Relaxed structures from a DFT study of the Σ67 (337)[1-10] symmetric tilt grain boundary in fcc Cu

They can include metastable forms and reference structures, such as a clean host or a free molecule. Learned potentials proposed many of the starting structures, and made any amorphous part.

One form of the boundary (Cu56), relaxed in r2SCAN:
{"group": "Cmc2_1", "cell": {"a": 2.528, "b": 20.696, "c": 24.563}, "sites": [["Cu", "4a", 0, 0.0133, 0.545], ["Cu", "4a", 0, 0.0253, 0.2133], ["Cu", "4a", 0, 0.0432, 0.3801], ["Cu", "4a", 0, 0.0717, 0.9537], ["Cu", "4a", 0, 0.0851, 0.6746], ["Cu", "4a", 0, 0.1086, 0.1361], ["Cu", "4a", 0, 0.1234, 0.4997], ["Cu", "4a", 0, 0.1493, 0.3195], ["Cu", "4a", 0, 0.1517, 0.8149], ["Cu", "4a", 0, 0.1785, 0.9988], ["Cu", "4a", 0, 0.194, 0.6333], ["Cu", "4a", 0, 0.2174, 0.1785], ["Cu", "4a", 0, 0.2306, 0.4551], ["Cu", "4a", 0, 0.2562, 0.8659], ["Cu", "4a", 0, 0.2624, 0.7675], ["Cu", "4a", 0, 0.2864, 0.0442], ["Cu", "4a", 0, 0.3029, 0.589], ["Cu", "4a", 0, 0.3265, 0.2231], ["Cu", "4a", 0, 0.3368, 0.4075], ["Cu", "4a", 0, 0.3613, 0.9111], ["Cu", "4a", 0, 0.3707, 0.7264], ["Cu", "4a", 0, 0.3951, 0.0874], ["Cu", "4a", 0, 0.4111, 0.5453], ["Cu", "4a", 0, 0.4352, 0.2622], ["Cu", "4a", 0, 0.4424, 0.3624], ["Cu", "4a", 0, 0.4547, 0.7973], ["Cu", "4a", 0, 0.4702, 0.9623], ["Cu", "4a", 0, 0.4943, 0.6287]]}

One form of the boundary (Cu54), relaxed in r2SCAN:
{"group": "Cmc2_1", "cell": {"a": 2.528, "b": 20.696, "c": 23.838}, "sites": [["Cu", "4a", 0, 0.0148, 0.7323], ["Cu", "4a", 0, 0.0284, 0.5494], ["Cu", "4a", 0, 0.0521, 0.3714], ["Cu", "4a", 0, 0.0557, 0.9159], ["Cu", "4a", 0, 0.0765, 0.097], ["Cu", "4a", 0, 0.1189, 0.6765], ["Cu", "4a", 0, 0.1274, 0.7781], ["Cu", "4a", 0, 0.1336, 0.4982], ["Cu", "4a", 0, 0.1627, 0.9658], ["Cu", "4a", 0, 0.1646, 0.3274], ["Cu", "4a", 0, 0.1812, 0.1511], ["Cu", "4a", 0, 0.2227, 0.6189], ["Cu", "4a", 0, 0.2338, 0.8209], ["Cu", "4a", 0, 0.2464, 0.4205], ["Cu", "4a", 0, 0.2676, 0.0206], ["Cu", "4a", 0, 0.2866, 0.2186], ["Cu", "4a", 0, 0.315, 0.7405], ["Cu", "4a", 0, 0.3265, 0.5592], ["Cu", "4a", 0, 0.3532, 0.3717], ["Cu", "4a", 0, 0.355, 0.9123], ["Cu", "4a", 0, 0.3737, 0.0862], ["Cu", "4a", 0, 0.417, 0.6858], ["Cu", "4a", 0, 0.4268, 0.7845], ["Cu", "4a", 0, 0.4317, 0.507], ["Cu", "4a", 0, 0.4619, 0.324], ["Cu", "4a", 0, 0.4625, 0.9599], ["Cu", "4a", 0, 0.4782, 0.1399]]}

One form of the boundary (Cu56), relaxed in r2SCAN:
{"group": "Cmc2_1", "cell": {"a": 2.528, "b": 20.696, "c": 24.659}, "sites": [["Cu", "4a", 0, 0.0093, 0.898], ["Cu", "4a", 0, 0.0301, 0.2317], ["Cu", "4a", 0, 0.0319, 0.0634], ["Cu", "4a", 0, 0.0776, 0.4977], ["Cu", "4a", 0, 0.0815, 0.7734], ["Cu", "4a", 0, 0.1116, 0.3103], ["Cu", "4a", 0, 0.1181, 0.9457], ["Cu", "4a", 0, 0.1369, 0.1208], ["Cu", "4a", 0, 0.1603, 0.637], ["Cu", "4a", 0, 0.1828, 0.4511], ["Cu", "4a", 0, 0.1923, 0.8165], ["Cu", "4a", 0, 0.2189, 0.2708], ["Cu", "4a", 0, 0.2245, 0.9936], ["Cu", "4a", 0, 0.2358, 0.1715], ["Cu", "4a", 0, 0.2651, 0.583], ["Cu", "4a", 0, 0.2895, 0.4047], ["Cu", "4a", 0, 0.3009, 0.8604], ["Cu", "4a", 0, 0.328, 0.2293], ["Cu", "4a", 0, 0.3291, 0.0428], ["Cu", "4a", 0, 0.3639, 0.7143], ["Cu", "4a", 0, 0.3701, 0.5329], ["Cu", "4a", 0, 0.398, 0.3592], ["Cu", "4a", 0, 0.4077, 0.9044], ["Cu", "4a", 0, 0.4332, 0.1867], ["Cu", "4a", 0, 0.4332, 0.0883], ["Cu", "4a", 0, 0.4606, 0.6473], ["Cu", "4a", 0, 0.4774, 0.4804], ["Cu", "4a", 0, 0.4903, 0.8158]]}

One form of the boundary (Cu58), relaxed in r2SCAN:
{"group": "Cmc2_1", "cell": {"a": 2.528, "b": 20.696, "c": 25.587}, "sites": [["Cu", "4a", 0, 0.0094, 0.7221], ["Cu", "4a", 0, 0.0267, 0.5413], ["Cu", "4a", 0, 0.0504, 0.9081], ["Cu", "4a", 0, 0.0567, 0.3641], ["Cu", "4a", 0, 0.0763, 0.0912], ["Cu", "4a", 0, 0.1144, 0.662], ["Cu", "4a", 0, 0.1318, 0.8257], ["Cu", "4a", 0, 0.1319, 0.4926], ["Cu", "4a", 0, 0.165, 0.3209], ["Cu", "4a", 0, 0.1662, 0.9843], ["Cu", "4a", 0, 0.1812, 0.1489], ["Cu", "4a", 0, 0.22, 0.6121], ["Cu", "4a", 0, 0.2386, 0.4477], ["Cu", "4a", 0, 0.2451, 0.8658], ["Cu", "4a", 0, 0.2724, 0.03], ["Cu", "4a", 0, 0.2765, 0.2854], ["Cu", "4a", 0, 0.2864, 0.1939], ["Cu", "4a", 0, 0.3116, 0.7351], ["Cu", "4a", 0, 0.3257, 0.5654], ["Cu", "4a", 0, 0.3476, 0.4048], ["Cu", "4a", 0, 0.3537, 0.9071], ["Cu", "4a", 0, 0.378, 0.0777], ["Cu", "4a", 0, 0.3884, 0.2447], ["Cu", "4a", 0, 0.4155, 0.6797], ["Cu", "4a", 0, 0.4233, 0.7758], ["Cu", "4a", 0, 0.4339, 0.5005], ["Cu", "4a", 0, 0.4609, 0.9526], ["Cu", "4a", 0, 0.4703, 0.3166], ["Cu", "4a", 0, 0.482, 0.1305]]}

The cleaved cell (Cu54), relaxed in r2SCAN:
54
Lattice="2.5284 0 0 -1.2642 10.3478 0 0 0 36.838" pbc="T T F"
Cu 0.001 1.257 6.997
Cu 0.001 7.404 7.421
Cu 1.265 3.23 7.776
Cu 1.265 9.402 8.129
Cu 0.001 5.218 8.575
Cu 1.265 1.035 9.072
Cu 1.265 7.219 9.501
Cu 0.001 3.081 9.937
Cu 0.001 9.249 10.354
Cu 1.265 5.087 10.802
Cu 0.001 0.925 11.234
Cu 0.001 7.101 11.677
Cu 1.265 2.944 12.118
Cu 1.265 9.12 12.534
Cu 0.001 4.95 13.006
Cu 1.265 0.79 13.413
Cu 1.265 6.959 13.86
Cu 0.001 2.8 14.309
Cu 0.001 8.979 14.704
Cu 1.265 4.801 15.216
Cu 0.001 0.647 15.6
Cu 0.001 6.807 16.038
Cu 1.265 2.655 16.499
Cu 1.265 8.836 16.853
Cu 0.001 4.647 17.45
Cu 1.265 0.506 17.802
Cu 1.265 6.66 18.201
Cu 0.001 2.497 18.682
Cu 0.001 8.7 18.985
Cu 1.265 4.479 19.741
Cu 0.001 0.344 20.037
Cu 0.001 6.62 20.335
Cu 0.001 2.645 21.096
Cu 0.001 8.889 21.37
Cu 0.001 4.879 22.052
Cu 1.265 0.807 22.244
Cu 1.265 7.026 22.472
Cu 1.265 3.059 23.273
Cu 1.265 9.319 23.488
Cu 1.265 5.312 24.263
Cu 0.001 1.227 24.436
Cu 0.001 7.457 24.624
Cu 0.001 3.476 25.452
Cu 0.001 9.732 25.631
Cu 0.001 5.735 26.446
Cu 1.265 1.638 26.616
Cu 1.265 7.872 26.781
Cu 1.265 3.887 27.617
Cu 1.265 10.143 27.784
Cu 1.265 6.192 28.642
Cu 0.001 2.075 28.825
Cu 0.001 8.296 28.93
Cu 0.001 4.359 29.675
Cu 1.265 0.224 29.841

The cleaved cell (Cu54), relaxed in r2SCAN:
54
Lattice="2.5284 0 0 -1.2642 10.3478 0 0 0 36.838" pbc="T T F"
Cu 1.265 0.977 7.011
Cu 1.265 7.116 7.443
Cu 0.001 2.951 7.793
Cu 0.001 9.121 8.139
Cu 1.265 4.935 8.601
Cu 0.001 0.756 9.085
Cu 0.001 6.937 9.521
Cu 1.265 2.801 9.955
Cu 1.265 8.969 10.36
Cu 0.001 4.805 10.833
Cu 1.265 0.646 11.248
Cu 1.265 6.819 11.695
Cu 0.001 2.664 12.14
Cu 0.001 8.842 12.533
Cu 1.265 4.666 13.047
Cu 0.001 0.512 13.43
Cu 0.001 6.673 13.87
Cu 1.265 2.518 14.331
Cu 1.265 8.7 14.684
Cu 0.001 4.51 15.278
Cu 1.265 0.371 15.629
Cu 1.265 6.523 16.03
Cu 0.001 2.362 16.516
Cu 0.001 8.567 16.814
Cu 1.265 4.344 17.574
Cu 0.001 0.209 17.868
Cu 0.001 6.487 18.163
Cu 0.001 2.513 18.922
Cu 0.001 8.758 19.197
Cu 0.001 4.752 19.886
Cu 1.265 0.679 20.076
Cu 1.265 6.897 20.302
Cu 1.265 2.931 21.103
Cu 1.265 9.189 21.315
Cu 1.265 5.183 22.097
Cu 0.001 1.098 22.265
Cu 0.001 7.33 22.449
Cu 0.001 3.356 23.28
Cu 0.001 9.611 23.458
Cu 0.001 5.62 24.274
Cu 1.265 1.523 24.438
Cu 1.265 7.759 24.607
Cu 1.265 3.779 25.45
Cu 1.265 10.029 25.613
Cu 1.265 6.037 26.45
Cu 0.001 1.938 26.609
Cu 0.001 8.171 26.767
Cu 0.001 4.185 27.614
Cu 1.265 0.093 27.769
Cu 0.001 6.493 28.642
Cu 1.265 2.373 28.818
Cu 1.265 8.596 28.915
Cu 1.265 4.659 29.672
Cu 0.001 0.521 29.827

The cleaved cell (Cu54), relaxed in r2SCAN under constraints:
54
Lattice="2.5284 0 0 -1.2642 10.3478 0 0 0 36.838" pbc="T T F"
Cu 0 1.272 6.987
Cu 0 7.425 7.357
Cu 1.264 3.237 7.771
Cu 1.264 9.418 8.096
Cu 0 5.235 8.517
Cu 1.264 1.045 9.068
Cu 1.264 7.238 9.433
Cu 0 3.081 9.934
Cu 0 9.262 10.319
Cu 1.264 5.094 10.722
Cu 0 0.926 11.243
Cu 0 7.113 11.595
Cu 1.264 2.926 12.125
Cu 1.264 9.126 12.501
Cu 0 4.945 12.883
Cu 1.264 0.772 13.45
Cu 1.264 6.967 13.76
Cu 0 2.758 14.34
Cu 0 8.96 14.676
Cu 1.264 4.809 15.005
Cu 0 0.587 15.692
Cu 0 6.757 15.926
Cu 1.264 2.613 16.569
Cu 1.264 8.765 16.826
Cu 0 4.61 17.35
Cu 1.264 0.452 17.849
Cu 1.264 6.598 18.115
Cu 0 2.461 18.723
Cu 0 8.63 18.945
Cu 1.264 4.416 19.726
Cu 0 0.307 20.053
Cu 0 6.519 20.247
Cu 0 2.637 21.143
Cu 0 8.834 21.297
Cu 1.264 0.788 22.239
Cu 0 4.84 22.165
Cu 1.264 6.941 22.318
Cu 1.264 3.037 23.375
Cu 1.264 9.269 23.367
Cu 0 7.346 24.342
Cu 0 1.153 24.429
Cu 1.264 5.249 24.537
Cu 0 9.572 25.478
Cu 0 3.368 25.617
Cu 1.264 7.583 26.389
Cu 1.264 1.413 26.599
Cu 0 5.529 26.758
Cu 1.264 9.803 27.611
Cu 1.264 3.569 27.781
Cu 0 7.848 28.546
Cu 0 1.654 28.835
Cu 1.264 5.793 28.929
Cu 0 10.053 29.68
Cu 0 3.891 29.851

The cleaved cell (Cu54), relaxed in r2SCAN under constraints:
54
Lattice="2.5284 0 0 -1.2642 10.3478 0 0 0 36.838" pbc="T T F"
Cu 1.264 1.114 6.968
Cu 1.264 7.272 7.303
Cu 0 3.074 7.754
Cu 0 9.261 8.055
Cu 1.264 5.078 8.458
Cu 0 0.884 9.05
Cu 0 7.083 9.377
Cu 1.264 2.911 9.92
Cu 1.264 9.103 10.281
Cu 0 4.933 10.652
Cu 1.264 0.761 11.239
Cu 1.264 6.958 11.54
Cu 0 2.758 12.124
Cu 0 8.954 12.461
Cu 1.264 4.809 12.788
Cu 0 0.587 13.475
Cu 0 6.757 13.709
Cu 1.264 2.613 14.352
Cu 1.264 8.765 14.609
Cu 0 4.61 15.132
Cu 1.264 0.452 15.632
Cu 1.264 6.598 15.898
Cu 0 2.461 16.505
Cu 0 8.63 16.727
Cu 1.264 4.416 17.508
Cu 0 0.307 17.835
Cu 0 6.519 18.03
Cu 0 2.637 18.925
Cu 0 8.834 19.08
Cu 0 4.84 19.947
Cu 1.264 0.788 20.021
Cu 1.264 6.941 20.101
Cu 1.264 9.269 21.149
Cu 1.264 3.037 21.158
Cu 0 7.346 22.125
Cu 0 1.153 22.212
Cu 1.264 5.249 22.32
Cu 0 9.572 23.261
Cu 0 3.368 23.4
Cu 1.264 7.583 24.172
Cu 1.264 1.413 24.382
Cu 0 5.53 24.614
Cu 1.264 9.782 25.395
Cu 1.264 3.573 25.604
Cu 0 7.776 26.286
Cu 0 1.592 26.579
Cu 1.264 5.733 26.849
Cu 0 9.944 27.543
Cu 0 3.729 27.786
Cu 1.264 7.952 28.458
Cu 1.264 1.781 28.812
Cu 0 5.923 29.024
Cu 1.264 10.158 29.612
Cu 1.264 3.99 29.87
